Relaxed crystal structures

Cu2Ga2TeSe3 (C2), relaxed in HSE06:
{"group": "C2", "cell": {"a": 12.657, "b": 5.744, "c": 5.772, "beta": 116.51}, "sites": [["Cu", "4c", 0.1314, 0, 0.8684], ["Ga", "4c", 0.1281, 0.5229, 0.3875], ["Te", "2a", 0, 0.2549, 0], ["Se", "2b", 0, 0.7653, 0.5], ["Se", "4c", 0.2498, 0.2649, 0.7458]]}

AgGaTeSe (I212121), relaxed in HSE06:
{"group": "I2_12_12_1", "cell": {"a": 6.127, "b": 6.314, "c": 11.558}, "sites": [["Ag", "4c", 0, 0.25, 0.1125], ["Ga", "4c", 0, 0.25, 0.6179], ["Te", "4a", 0.7331, 0, 0.25], ["Se", "4b", 0.25, 0.9614, 0]]}

AgGaTeSe (Cc), relaxed in HSE06:
{"group": "Cc", "cell": {"a": 8.776, "b": 8.779, "c": 7.368, "beta": 128.14}, "sites": [["Ag", "4a", 0.991, 0.1153, 0], ["Ga", "4a", 0.5131, 0.135, 0.0004], ["Te", "4a", 0.393, 0.1136, 0.2499], ["Se", "4a", 0.3666, 0.6411, 0.2509]]}

Ga4SnSb2Te (I-42m), relaxed in HSE06:
{"group": "I-42m", "cell": {"a": 6.166, "c": 12.403}, "sites": [["Ga", "8i", 0.2406, 0.2406, 0.1267], ["Sn", "2a", 0, 0, 0], ["Sb", "4d", 0, 0.5, 0.25], ["Te", "2b", 0, 0, 0.5]]}

Ag2Ga2TeSe3 (C2), relaxed in HSE06:
{"group": "C2", "cell": {"a": 12.771, "b": 6.069, "c": 6.176, "beta": 117.64}, "sites": [["Ag", "4c", 0.1317, 0, 0.8713], ["Ga", "4c", 0.1284, 0.478, 0.3874], ["Te", "2a", 0, 0.7141, 0], ["Se", "2b", 0, 0.2636, 0.5], ["Se", "4c", 0.2501, 0.2325, 0.2864]]}

HgGaSbTe (R3m), relaxed in HSE06:
{"group": "R3m", "cell": {"a": 4.457, "c": 22.251}, "sites": [["Hg", "3a", 0, 0, 0], ["Ga", "3a", 0, 0, 0.493], ["Sb", "3a", 0, 0, 0.1234], ["Te", "3a", 0, 0, 0.6123]]}
